Relaxed surfaces of TiRa4O6 (Cmcm)

Miller indices refer to the conventional cell with roughly a = 5.8 Å, b = 5.8 Å, c = 25.1 Å. A slab's termination, or an adsorbate's site, needn't be the most stable one. Unless it was free, the lattice is the bulk crystal's, which may come from another functional.

A (001) slab (12 O, 8 Ra and 2 Ti atoms), relaxed in r2SCAN with the first 11 atoms held:
22
Lattice="4.0889 0 0 -0.0143 4.0889 0 0 0 38.1732" pbc="T T F"
O 3.121 0.965 13.698
Ra 1.007 3.071 13.671
O 1.113 0.985 15.66
Ti 2.994 1.091 15.66
O 3.093 2.973 15.66
O 3.121 0.965 17.621
Ra 1.007 3.071 17.649
Ra 3.062 1.023 20.524
O 1.003 3.075 20.606
O 3.072 1.014 23.278
Ra 1.013 3.066 23.36
Ra 0.991 3.087 7.959
O 3.087 0.999 8.167
O 1.002 3.076 10.605
Ra 3.048 1.037 10.772
Ra 3.067 1.018 26.23
O 0.957 3.121 26.259
O 0.98 1.107 28.237
Ti 1.078 3.001 28.237
O 2.971 3.105 28.237
Ra 3.08 1.006 30.206
O 0.95 3.128 30.154

A (100) slab (48 O, 32 Ra and 8 Ti atoms), relaxed in r2SCAN with the first 40 atoms held:
88
Lattice="5.7928 0 0 0 25.1284 0 0 0 27.3846" pbc="T T F"
O 4.332 1.336 12.249
Ra 1.447 1.418 12.249
O 1.53 4.321 12.249
Ra 4.338 4.293 12.249
Ti 1.351 6.282 12.249
O 1.53 8.244 12.249
Ra 4.338 8.271 12.249
Ra 1.447 11.147 12.249
O 4.332 11.228 12.249
O 1.461 13.9 12.249
Ra 4.346 13.982 12.249
Ra 1.454 16.857 12.249
O 4.263 16.885 12.249
Ti 4.441 18.846 12.249
Ra 1.454 20.836 12.249
O 4.263 20.808 12.249
Ra 4.346 23.711 12.249
O 1.461 23.792 12.249
O 0.093 6.282 13.652
O 2.989 6.282 13.732
O 2.804 18.846 13.732
O 5.7 18.846 13.652
O 1.436 1.336 15.135
Ra 4.343 1.418 15.135
Ra 1.442 4.293 15.135
O 4.426 4.321 15.135
Ti 4.248 6.282 15.135
O 4.426 8.244 15.135
Ra 1.442 8.271 15.135
Ra 4.343 11.147 15.135
O 1.436 11.228 15.135
O 4.357 13.9 15.135
Ra 1.45 13.982 15.135
O 1.367 16.885 15.135
Ra 4.351 16.857 15.135
Ti 1.545 18.846 15.135
O 1.367 20.808 15.135
Ra 4.351 20.836 15.135
Ra 1.45 23.711 15.135
O 4.357 23.792 15.135
O 2.616 6.282 8.215
O 3.177 18.846 8.215
O 4.477 4.43 9.292
O 4.477 8.134 9.292
O 1.315 16.994 9.292
O 1.315 20.699 9.292
Ra 4.312 1.386 9.432
Ra 1.365 4.237 9.358
Ti 3.981 6.282 9.361
Ra 1.365 8.328 9.358
Ra 4.312 11.178 9.432
Ra 1.481 13.95 9.432
Ra 4.428 16.801 9.358
Ti 1.812 18.846 9.361
Ra 4.428 20.892 9.358
Ra 1.481 23.742 9.432
O 1.526 1.266 9.591
O 1.526 11.298 9.591
O 4.266 13.83 9.591
O 4.266 23.862 9.591
O 0.168 6.282 10.816
O 5.625 18.846 10.816
O 2.974 6.282 10.889
O 2.819 18.846 10.889
O 0.078 6.282 16.496
O 5.715 18.846 16.496
O 3.064 6.282 16.568
O 2.729 18.846 16.568
O 4.423 1.266 17.794
O 4.423 11.298 17.794
O 1.37 13.83 17.794
O 1.37 23.862 17.794
Ra 1.415 1.386 17.952
Ra 4.261 4.237 18.027
Ti 1.085 6.282 18.024
Ra 4.261 8.328 18.027
Ra 1.415 11.178 17.952
Ra 4.377 13.95 17.952
Ra 1.532 16.801 18.027
Ti 4.708 18.846 18.024
Ra 1.532 20.892 18.027
Ra 4.377 23.742 17.952
O 1.581 4.43 18.093
O 1.581 8.134 18.093
O 4.212 16.994 18.093
O 4.212 20.699 18.093
O 5.512 6.282 19.17
O 0.28 18.846 19.17

A (310) slab (72 O, 48 Ra and 12 Ti atoms), relaxed in r2SCAN with the first 44 atoms held:
132
Lattice="9.156 0 0 0 25.1284 0 0 0 26.0244" pbc="T T F"
Ra 0.463 1.418 11.642
Ti 0.373 6.282 11.612
Ra 0.463 11.147 11.642
O 0.476 13.9 11.647
Ra 0.47 16.857 11.645
Ra 0.47 20.836 11.645
O 0.476 23.792 11.647
O 0.542 4.321 11.668
O 5.118 6.282 11.71
O 0.542 8.244 11.668
O 4.942 18.846 11.652
O 7.892 6.282 12.547
O 3.136 16.885 12.53
O 7.716 18.846 12.488
O 3.136 20.808 12.53
O 3.202 1.336 12.552
Ra 3.207 4.293 12.554
Ra 3.207 8.271 12.554
O 3.202 11.228 12.552
Ra 3.215 13.982 12.556
Ti 3.305 18.846 12.586
Ra 3.215 23.711 12.556
Ti 5.87 6.282 13.438
Ra 5.961 1.418 13.468
O 6.039 4.321 13.494
O 1.459 6.282 13.536
O 6.039 8.244 13.494
Ra 5.961 11.147 13.468
O 5.974 13.9 13.473
Ra 5.968 16.857 13.471
O 1.283 18.846 13.478
Ra 5.968 20.836 13.471
O 5.974 23.792 13.473
O 4.057 18.846 14.314
O 8.699 1.336 14.378
Ra 8.705 4.293 14.38
O 4.233 6.282 14.373
Ra 8.705 8.271 14.38
O 8.699 11.228 14.378
Ra 8.712 13.982 14.382
O 8.633 16.885 14.356
Ti 8.803 18.846 14.412
O 8.633 20.808 14.356
Ra 8.712 23.711 14.382
O 8.173 4.671 7.634
O 8.173 7.893 7.634
Ra 8.049 1.198 7.989
Ra 8.049 11.366 7.989
Ra 7.794 16.718 8.104
O 3.03 18.846 8.113
Ra 7.794 20.975 8.104
O 3.065 6.282 8.161
Ti 7.644 6.282 8.224
O 8.08 13.998 8.376
O 8.08 23.695 8.376
O 1.112 16.94 8.803
O 1.112 20.753 8.803
Ra 1.43 4.305 8.878
Ra 1.43 8.259 8.878
O 5.964 6.282 8.985
Ra 1.463 14.07 9.02
Ti 1.521 18.846 9.004
O 6.033 18.846 8.961
Ra 1.463 23.623 9.02
O 1.252 1.282 9.073
O 1.252 11.282 9.073
Ti 4.016 6.282 9.642
Ra 4.162 16.943 9.738
O 8.605 18.846 9.746
Ra 4.162 20.749 9.738
O 8.69 6.282 9.829
Ra 4.027 1.436 9.86
O 4.076 4.28 9.937
O 4.076 8.284 9.937
Ra 4.027 11.128 9.86
O 4.017 13.864 10.139
O 4.017 23.829 10.139
O 6.856 1.395 10.261
O 6.856 11.17 10.261
O 6.853 16.799 10.596
Ti 6.949 18.846 10.625
O 6.853 20.894 10.596
Ra 6.743 4.265 10.714
O 2.264 6.282 10.732
Ra 6.743 8.299 10.714
Ra 6.793 13.956 10.709
O 2.241 18.846 10.707
Ra 6.793 23.736 10.709
Ra 2.382 1.392 15.316
O 6.934 6.282 15.317
Ra 2.382 11.172 15.316
Ra 2.432 16.829 15.311
O 6.911 18.846 15.293
Ra 2.432 20.863 15.311
O 2.322 4.235 15.429
Ti 2.226 6.282 15.4
O 2.322 8.33 15.429
O 2.319 13.959 15.763
O 2.319 23.734 15.763
O 5.158 1.299 15.886
O 5.158 11.265 15.886
O 5.099 16.844 16.087
O 5.099 20.849 16.087
Ra 5.148 14 16.164
O 0.485 18.846 16.196
Ra 5.148 23.693 16.164
Ra 5.013 4.379 16.286
O 0.57 6.282 16.278
Ra 5.013 8.185 16.286
Ti 5.159 18.846 16.382
Ra 7.713 1.505 17.004
Ti 7.654 6.282 17.02
Ra 7.713 11.059 17.004
O 7.923 13.846 16.951
O 3.212 18.846 17.039
O 7.923 23.846 16.951
O 3.142 6.282 17.063
Ra 7.745 16.869 17.146
Ra 7.745 20.824 17.146
O 8.063 4.375 17.221
O 8.063 8.189 17.221
O 1.095 1.434 17.648
O 1.095 11.131 17.648
Ti 1.531 18.846 17.801
Ra 1.381 4.154 17.921
O 6.145 6.282 17.911
Ra 1.381 8.411 17.921
O 6.111 18.846 17.863
Ra 1.126 13.762 18.035
Ra 1.126 23.93 18.035
O 1.002 17.235 18.39
O 1.002 20.457 18.39

A (132) slab (72 O, 48 Ra and 12 Ti atoms), relaxed in r2SCAN with the first 52 atoms held:
132
Lattice="9.1303 0 0 -1.8184 25.3939 0 0 0 27.499" pbc="T T F"
O -0.441 19.097 11.584
Ra 3.196 1.469 11.69
Ra 0.457 8.382 11.777
O 4.09 21.041 11.844
O 3.222 4.353 12.031
Ra 6.855 17.012 12.098
O 0.455 11.307 12.209
Ra 4.116 23.925 12.185
O 7.753 6.297 12.291
Ti 3.166 6.269 12.481
O 2.22 18.969 12.465
O 5.93 1.254 12.595
O 3.222 8.235 12.597
Ra 0.46 14.034 12.594
Ra 6.855 20.949 12.672
Ra 5.932 4.181 13.015
Ra 3.196 11.096 13.093
O 0.434 16.895 13.09
O 6.856 23.875 13.092
O 1.436 6.161 13.222
Ti 0.49 18.861 13.206
O 5.033 18.833 13.396
Ra 8.67 1.205 13.502
O 3.2 13.823 13.478
Ra 5.932 8.118 13.589
O 0.434 20.777 13.656
O 8.697 4.089 13.843
Ra 3.199 16.748 13.91
O 5.93 11.043 14.021
Ra 0.46 23.661 13.997
O 4.097 6.033 14.103
Ti 8.64 6.005 14.293
O 7.694 18.704 14.277
O 2.274 0.99 14.407
O -0.434 7.97 14.409
Ra 5.934 13.77 14.406
Ra 3.199 20.685 14.484
Ra 2.276 3.917 14.827
Ra -0.46 10.832 14.905
O 5.908 16.631 14.902
O 3.2 23.611 14.904
O 6.91 5.897 15.034
Ti 5.964 18.596 15.018
O 1.377 18.569 15.208
Ra 5.014 0.94 15.314
O -0.455 13.559 15.29
Ra 2.276 7.854 15.401
O 5.908 20.513 15.468
O 5.041 3.824 15.655
Ra -0.457 16.484 15.722
Ra 5.934 23.397 15.809
O 0.441 5.769 15.915
O 2.188 5.854 7.828
Ra 8.02 9.042 8.012
O 6.674 19.378 8.006
Ra 2.557 24.871 8.603
O 1.455 8.75 8.772
O 8.142 11.347 8.898
O 0.206 19.368 8.945
Ti 1.376 6.894 8.971
Ra 8.001 14.567 8.971
Ra 5.25 21.189 8.977
Ra 4.079 4.547 9.332
O 4.423 1.893 9.353
Ti 7.651 18.916 9.371
O -0.375 6.623 9.501
Ra 1.499 11.667 9.541
O 7.846 17.041 9.551
O 4.849 24.632 9.64
O 3.273 19.396 9.832
Ra 6.991 1.819 9.99
O 6.751 4.741 10.028
Ra 4.107 8.703 10.043
O 1.269 14.254 10.032
Ra 1.475 17.404 10.107
O 6.764 8.339 10.156
O 7.495 21.773 10.189
Ra -1.461 24.236 10.39
O 2.323 6.579 10.514
Ra 1.149 21.107 10.613
Ti 6.901 6.451 10.658
O 4.029 11.331 10.698
O 5.937 19.168 10.72
O 1.417 24.249 10.765
Ra 4.041 14.433 10.859
O 0.372 1.696 11.164
Ra 6.816 11.404 11.173
O 6.808 14.057 11.24
Ra 0.491 4.379 11.262
O 5.11 6.479 11.288
O 4.025 17.03 11.432
Ti 4.157 19.126 11.353
Ti 4.973 5.74 16.146
O 5.106 7.836 16.067
O 4.02 18.387 16.211
Ra -0.491 20.487 16.237
O 2.323 10.808 16.259
Ra 2.314 13.462 16.326
O -0.372 23.17 16.335
Ra 5.089 10.433 16.64
O 7.714 0.617 16.734
O 3.194 5.698 16.779
O 5.101 13.535 16.801
Ti 2.229 18.415 16.841
Ra 7.981 3.759 16.886
O 6.808 18.287 16.985
Ra 1.461 0.63 17.108
O 1.636 3.093 17.31
O 2.366 16.527 17.343
Ra 7.656 7.461 17.392
O 7.861 10.612 17.467
Ra 5.023 16.162 17.456
O 2.38 20.124 17.471
Ra 2.139 23.046 17.509
O 5.857 5.47 17.667
O 4.281 0.234 17.859
O 1.285 7.825 17.948
Ra 7.631 13.199 17.958
O 0.375 18.243 17.998
Ti 1.479 5.95 18.128
O 4.707 22.973 18.146
Ra 5.051 20.319 18.167
Ra 3.88 3.677 18.522
Ra 1.13 10.299 18.528
Ti 7.754 17.972 18.528
O -0.206 5.498 18.554
O 0.989 13.519 18.601
O 7.675 16.116 18.727
Ra 4.755 25.388 18.896
O 2.456 5.487 19.493
Ra 1.111 15.823 19.487
O 6.942 19.012 19.671

A (132) slab (72 O, 48 Ra and 12 Ti atoms), relaxed in r2SCAN with the first 52 atoms held:
132
Lattice="9.1303 0 0 -1.8184 25.3939 0 0 0 27.499" pbc="T T F"
O -0.441 19.097 11.584
Ra 3.196 1.469 11.69
Ra 0.457 8.382 11.777
O 4.09 21.041 11.844
O 3.222 4.353 12.031
Ra 6.855 17.012 12.098
O 0.455 11.307 12.209
Ra 4.116 23.925 12.185
O 7.753 6.297 12.291
Ti 3.166 6.269 12.481
O 2.22 18.969 12.465
O 5.93 1.254 12.595
O 3.222 8.235 12.597
Ra 0.46 14.034 12.594
Ra 6.855 20.949 12.672
Ra 5.932 4.181 13.015
Ra 3.196 11.096 13.093
O 0.434 16.895 13.09
O 6.856 23.875 13.092
O 1.436 6.161 13.222
Ti 0.49 18.861 13.206
O 5.033 18.833 13.396
Ra 8.67 1.205 13.502
O 3.2 13.823 13.478
Ra 5.932 8.118 13.589
O 0.434 20.777 13.656
O 8.697 4.089 13.843
Ra 3.199 16.748 13.91
O 5.93 11.043 14.021
Ra 0.46 23.661 13.997
O 4.097 6.033 14.103
Ti 8.64 6.005 14.293
O 7.694 18.704 14.277
O 2.274 0.99 14.407
O -0.434 7.97 14.409
Ra 5.934 13.77 14.406
Ra 3.199 20.685 14.484
Ra 2.276 3.917 14.827
Ra -0.46 10.832 14.905
O 5.908 16.631 14.902
O 3.2 23.611 14.904
O 6.91 5.897 15.034
Ti 5.964 18.596 15.018
O 1.377 18.569 15.208
Ra 5.014 0.94 15.314
O -0.455 13.559 15.29
Ra 2.276 7.854 15.401
O 5.908 20.513 15.468
O 5.041 3.824 15.655
Ra -0.457 16.484 15.722
Ra 5.934 23.397 15.809
O 0.441 5.769 15.915
O 2.193 5.954 7.885
O 6.522 19.661 8.064
Ra 5.159 17.638 8.607
Ra 2.574 24.856 8.596
O 0.288 19.577 8.879
Ti 1.327 6.972 9.016
O 1.646 8.774 9.039
Ra -1.041 14.594 9.019
O 8.166 12.172 9.065
Ra 5.111 21.489 9.148
O 4.44 1.789 9.379
Ra 4.076 4.649 9.367
Ra 1.386 11.491 9.394
Ti -1.38 19.447 9.433
O 7.59 17.481 9.469
O 4.903 24.432 9.636
O -0.388 6.537 9.664
O 3.337 19.386 9.738
Ra 6.986 1.882 9.964
Ra 4.189 8.723 10.032
O 1.367 14.526 10.066
O 7.571 21.41 10.094
O 6.747 4.628 10.157
Ra 1.328 17.4 10.177
Ra -1.423 24.201 10.43
O 2.294 6.509 10.552
O 6.821 8.368 10.626
Ti 6.962 6.494 10.677
O 4.008 11.448 10.684
O 5.848 19.234 10.724
Ra 1.301 21.141 10.719
O 1.401 24.155 10.759
Ra 4.007 14.189 10.893
O 0.372 1.445 11.123
Ra 6.886 11.361 11.051
Ra 0.483 4.418 11.223
O 4.071 17.126 11.2
O 5.074 6.423 11.294
O 6.815 14.244 11.34
Ti 4.132 19.127 11.4
Ti 4.999 5.739 16.099
O 2.316 10.621 16.159
O 4.056 18.442 16.205
O 5.059 7.74 16.299
Ra -0.483 20.448 16.276
Ra 2.244 13.505 16.448
O -0.372 23.42 16.376
Ra 5.124 10.677 16.606
O 7.73 0.71 16.74
Ra 7.83 3.725 16.78
O 3.283 5.631 16.775
O 5.122 13.418 16.815
Ti 2.168 18.372 16.822
O 2.309 16.498 16.873
O 6.836 18.357 16.947
Ra 1.423 0.664 17.069
Ra 7.802 7.466 17.322
O 2.384 20.238 17.342
O 1.559 3.456 17.405
O 7.764 10.34 17.433
Ra 4.941 16.143 17.467
Ra 2.144 22.984 17.535
O 5.793 5.48 17.761
O 0.388 18.329 17.834
O 4.227 0.433 17.863
O 1.541 7.384 18.03
Ti 1.38 5.419 18.066
Ra 7.745 13.375 18.105
Ra 5.055 20.217 18.132
O 4.691 23.077 18.12
Ra 4.02 3.377 18.351
O 0.964 12.694 18.434
Ra 1.041 10.272 18.48
O 7.484 16.092 18.46
Ti 7.803 17.893 18.483
O -0.288 5.289 18.62
Ra 6.557 0.01 18.903
Ra 3.972 7.228 18.892
O 2.608 5.205 19.435
O 6.938 18.912 19.614

A (131) slab (72 O, 48 Ra and 12 Ti atoms), relaxed in r2SCAN with the first 54 atoms held:
132
Lattice="9.1303 0 0 3.656 25.195 0 0 0 27.3172" pbc="T T F"
O 4.111 11.431 11.29
O 6.878 4.481 11.613
O 2.279 6.439 11.732
Ti 4.146 19.036 11.741
O 4.09 17.067 11.767
Ti 6.822 6.425 11.924
O 6.878 8.394 11.898
O 8.689 19.022 11.933
O 4.09 20.98 12.052
Ra 6.852 11.283 12.187
Ra 4.116 23.881 12.184
O 0.455 1.431 12.398
O 6.856 14.031 12.374
Ra 9.588 4.381 12.607
Ra 6.855 16.979 12.595
O 5.092 6.371 12.67
O 11.35 18.957 12.82
Ra 9.588 8.349 12.896
Ra 6.855 20.947 12.884
O 9.586 11.297 13.117
O 6.856 23.897 13.093
Ra 3.196 1.447 13.306
Ra 9.59 14.045 13.304
O 3.222 4.348 13.439
O 7.753 6.306 13.558
O 9.564 16.934 13.593
Ti 9.62 18.903 13.567
O 3.222 8.261 13.724
Ti 3.166 6.292 13.75
O 5.033 18.889 13.759
O 9.564 20.847 13.878
Ra 3.196 11.15 14.014
Ra 9.59 23.748 14.011
O 5.93 1.298 14.224
O 3.2 13.898 14.201
Ra 5.932 4.248 14.433
Ra 3.199 16.846 14.421
O 1.436 6.238 14.497
O 7.694 18.824 14.647
Ra 5.932 8.216 14.722
Ra 3.199 20.814 14.71
O 5.93 11.164 14.943
O 12.331 23.764 14.92
Ra 8.67 1.314 15.133
Ra 5.934 13.912 15.13
O 8.697 4.215 15.265
O 4.097 6.173 15.385
O 5.908 16.801 15.419
Ti 5.964 18.77 15.393
Ti 8.64 6.159 15.577
O 8.697 8.128 15.55
O 10.508 18.756 15.585
O 5.908 20.714 15.705
O 8.675 13.764 16.027
O 5.901 5.994 7.343
Ti 4.973 6.99 8.444
O 5.25 8.809 8.424
O 6.558 19.244 8.365
Ra 11.686 24.57 8.552
Ra 5.229 11.662 8.678
Ra 7.725 4.619 8.927
Ra 5.139 17.147 9.01
O 3.25 6.555 9.081
O 5.347 14.241 9.147
O 8.073 1.775 9.154
O 9.415 19.233 9.227
Ra 7.843 8.662 9.279
Ra 5.113 21.143 9.289
O 7.65 11.429 9.642
O 4.886 24.227 9.608
O 1.277 4.668 9.702
Ra 1.49 1.87 9.754
Ra 7.842 14.363 9.755
Ti 7.723 19.157 9.759
O 5.927 6.552 9.99
O 1.343 8.451 9.974
O 7.619 17.156 9.973
Ti 1.495 6.549 10.109
O 3.31 19.153 10.089
O 7.566 21.188 10.252
Ra 7.682 24.01 10.408
Ra 10.44 11.445 10.474
Ra 10.445 17.232 10.642
O 8.73 6.51 10.713
O 10.498 24.026 10.745
Ra 4.126 4.519 10.794
O 10.412 14.016 10.792
O 4.014 1.529 10.907
Ra 10.419 20.984 10.901
Ra 4.088 8.566 11.118
O 5.866 19.088 11.056
Ra 6.802 1.61 11.477
Ra 4.049 14.222 11.46
Ra 5.984 23.585 15.84
Ra 8.737 10.973 15.857
Ra 8.698 16.629 16.199
O 6.921 6.107 16.261
Ra 2.367 4.211 16.416
O 8.772 23.666 16.411
O 2.375 11.179 16.525
Ra 8.66 20.676 16.523
O 2.289 1.169 16.572
O 4.056 18.685 16.605
Ra 2.342 7.963 16.676
Ra 2.346 13.75 16.844
Ra 5.105 1.185 16.91
O 5.22 4.007 17.065
O 9.476 6.042 17.228
Ti 11.291 18.646 17.209
O 5.167 8.039 17.344
O 11.443 16.744 17.343
O 6.86 18.643 17.327
Ti 5.063 6.038 17.558
Ra 4.944 10.832 17.562
O 11.51 20.527 17.615
Ra 11.296 23.325 17.564
O 7.901 0.968 17.709
O 5.137 13.766 17.676
Ra 7.674 4.052 18.028
Ra 4.943 16.533 18.038
O 3.371 5.962 18.09
O 7.439 10.954 18.17
O 9.536 18.64 18.236
O 4.714 23.42 18.163
Ra 7.648 8.048 18.307
Ra 5.061 20.576 18.39
Ra 7.557 13.533 18.639
Ra 1.1 0.625 18.765
O 7.536 16.386 18.893
Ti 7.813 18.205 18.873
O 6.228 5.951 18.952
O 6.885 19.201 19.974

A (201) slab (48 O, 32 Ra and 8 Ti atoms), relaxed in r2SCAN with the first 40 atoms held:
88
Lattice="5.7928 0 0 2.8964 25.2936 0 0 0 28.7434" pbc="T T F"
Ra 4.351 16.747 11.994
O 7.16 16.775 11.997
O 2.989 6.081 12.181
Ti 7.338 18.723 12.221
O 5.885 6.072 12.261
Ra 4.351 20.699 12.448
O 7.16 20.672 12.445
O 4.357 23.637 12.786
Ra 7.242 23.556 12.776
O 4.332 0.998 13.09
Ra 1.447 1.079 13.1
Ra 4.338 3.935 13.428
O 1.53 3.963 13.431
O 2.804 18.563 13.615
Ti 1.351 5.912 13.655
O 5.7 18.554 13.695
O 1.53 7.86 13.879
Ra 4.338 7.888 13.882
Ra 1.447 10.744 14.21
O 4.332 10.825 14.219
O 7.253 13.48 14.524
Ra 4.346 13.561 14.533
O 4.263 16.445 14.865
Ra 7.247 16.418 14.862
O 5.885 5.752 15.049
O 2.989 5.742 15.128
Ti 4.441 18.394 15.089
O 4.263 20.343 15.312
Ra 7.247 20.37 15.316
Ra 4.346 23.226 15.644
O 7.253 23.308 15.653
O 1.436 0.669 15.958
Ra 4.343 0.75 15.967
Ra 1.442 3.606 16.295
O 4.426 3.634 16.298
Ti 4.248 5.582 16.522
O 5.7 18.234 16.482
O 2.804 18.225 16.562
O 4.426 7.531 16.746
Ra 1.442 7.559 16.749
O 6.271 19.321 8.243
O 4.111 17.58 8.819
Ra 7.4 17.185 9.089
Ti 4.806 19.198 9.289
O 4.288 21.02 9.503
O 2.674 6.394 9.56
Ra 7.412 21.199 9.628
Ra 4.417 23.969 9.969
O 7.172 24.06 10.155
Ra 4.336 1.418 10.3
O 1.564 1.29 10.445
O 4.531 4.423 10.434
Ra 1.403 4.237 10.521
Ti 4.032 6.256 10.71
O 2.727 18.916 10.827
O 4.524 8.119 10.877
O 5.716 18.854 10.858
Ra 1.398 8.248 10.992
Ra 4.317 11.05 11.408
O 1.573 11.154 11.613
Ra 7.227 13.808 11.816
O 4.43 13.684 11.947
Ra 4.327 10.45 17.076
O 1.414 10.404 17.238
Ra 7.236 13.295 17.666
O 4.34 13.201 17.79
Ra 4.402 16.102 17.768
O 3.056 5.399 17.923
O 5.863 5.421 17.879
O 7.043 16.269 17.958
Ti 7.574 18.09 18.06
Ra 4.408 20.108 18.214
O 7.065 19.929 18.299
O 4.247 23.052 18.296
Ra 7.266 22.927 18.456
O 4.418 0.288 18.589
Ra 1.406 0.389 18.766
Ra 4.247 3.185 19.144
O 1.571 3.343 19.216
O 3.157 17.977 19.198
Ti 1.072 5.192 19.401
Ra 4.259 7.233 19.641
O 1.617 6.968 19.737
O 4.385 10.116 19.727
Ra 1.395 9.927 19.902
O 1.654 12.419 20.045
Ra 4.265 12.61 20.362
O 5.5 5.04 20.536

A (130) slab (72 O, 48 Ra and 12 Ti atoms), relaxed in r2SCAN with the first 46 atoms held:
132
Lattice="9.1303 0 0 0 25.1284 0 0 0 26.1753" pbc="T T F"
Ti 8.64 6.282 10.891
O 6.91 6.282 11.639
Ti 2.309 18.846 11.622
O 2.274 1.336 11.726
Ra 2.276 4.293 11.72
Ra 2.276 8.271 11.72
O 2.274 11.228 11.726
Ra 2.278 13.982 11.713
Ra 2.278 23.711 11.713
O 2.252 16.885 11.791
O 6.852 18.846 11.815
O 2.252 20.808 11.791
O 0.441 6.282 12.529
Ra 5.014 1.418 12.631
O 5.041 4.321 12.553
O 5.041 8.244 12.553
Ra 5.014 11.147 12.631
O 5.019 13.9 12.618
Ra 5.017 16.857 12.624
Ra 5.017 20.836 12.624
O 5.019 23.792 12.618
Ti 4.984 6.282 12.722
O 0.382 18.846 12.705
O 3.254 6.282 13.47
Ra 7.753 13.982 13.544
Ti 7.783 18.846 13.454
Ra 7.753 23.711 13.544
O 7.748 1.336 13.557
Ra 7.75 4.293 13.551
Ra 7.75 8.271 13.551
O 7.748 11.228 13.557
O 7.726 16.885 13.623
O 3.196 18.846 13.646
O 7.726 20.808 13.623
O 1.385 4.321 14.384
O 5.915 6.282 14.36
O 1.385 8.244 14.384
O 1.363 13.9 14.449
O 1.363 23.792 14.449
Ra 1.358 1.418 14.462
Ra 1.358 11.147 14.462
Ra 1.361 16.857 14.455
O 5.857 18.846 14.536
Ra 1.361 20.836 14.455
Ti 1.328 6.282 14.553
Ti 4.127 18.846 15.285
O 0.884 17.26 7.67
O 0.884 20.432 7.67
Ra 0.712 13.754 8.066
Ra 0.712 23.939 8.066
O 4.797 6.282 8.163
O 4.865 18.846 8.241
Ra 0.461 4.243 8.268
Ra 0.461 8.321 8.268
Ti 0.346 18.846 8.284
O 0.749 1.368 8.478
O 0.749 11.197 8.478
O 2.984 4.328 8.942
O 2.984 8.236 8.942
Ra 3.27 16.83 8.895
Ra 3.27 20.863 8.895
O 7.892 6.282 9.044
O 7.768 18.846 9.026
Ra 3.27 1.535 9.08
Ti 3.316 6.282 9.125
Ra 3.27 11.029 9.08
O 3.085 13.923 9.138
O 3.085 23.77 9.138
Ti 5.917 18.846 9.655
Ra 5.969 4.4 9.78
O 1.338 6.282 9.822
Ra 5.969 8.164 9.78
Ra 5.838 13.97 9.937
O 1.337 18.846 9.913
Ra 5.838 23.723 9.937
O 5.865 16.901 10.004
O 5.865 20.792 10.004
O 5.817 1.247 10.213
O 5.817 11.317 10.213
O 8.668 14.006 10.359
O 8.668 23.686 10.359
O 8.683 4.213 10.75
O 8.683 8.352 10.75
Ra 8.596 1.4 10.787
O 4.125 6.282 10.786
Ra 8.596 11.164 10.787
Ra 8.565 16.821 10.815
O 3.968 18.846 10.847
Ra 8.565 20.872 10.815
O 8.799 6.282 15.328
Ra 4.202 4.257 15.361
Ra 4.202 8.307 15.361
Ra 4.171 13.965 15.388
O 4.084 16.777 15.425
O 8.642 18.846 15.389
O 4.084 20.916 15.425
Ra 4.171 23.728 15.388
O 4.099 1.442 15.816
O 4.099 11.122 15.816
O 6.95 13.811 15.962
O 6.95 23.881 15.962
Ra 6.929 1.405 16.238
O 6.902 4.337 16.171
O 6.902 8.227 16.171
Ra 6.929 11.159 16.238
O 2.3 6.282 16.262
Ra 6.798 16.964 16.395
O 2.299 18.846 16.353
Ra 6.798 20.728 16.395
Ti 6.85 6.282 16.52
O 0.552 1.358 17.037
O 0.552 11.206 17.037
Ti 0.321 18.846 17.05
O 4.999 6.282 17.149
Ra 0.367 14.099 17.096
O 4.875 18.846 17.131
Ra 0.367 23.593 17.096
O 0.653 16.892 17.234
O 0.653 20.8 17.234
Ra 0.367 4.266 17.28
Ra 0.367 8.298 17.28
O 2.888 13.932 17.698
O 2.888 23.761 17.698
Ti 3.29 6.282 17.891
O 7.902 6.282 17.934
Ra 3.176 16.807 17.907
Ra 3.176 20.885 17.907
O 7.971 18.846 18.013
Ra 2.925 1.189 18.11
Ra 2.925 11.375 18.11
O 2.753 4.696 18.505
O 2.753 7.868 18.505
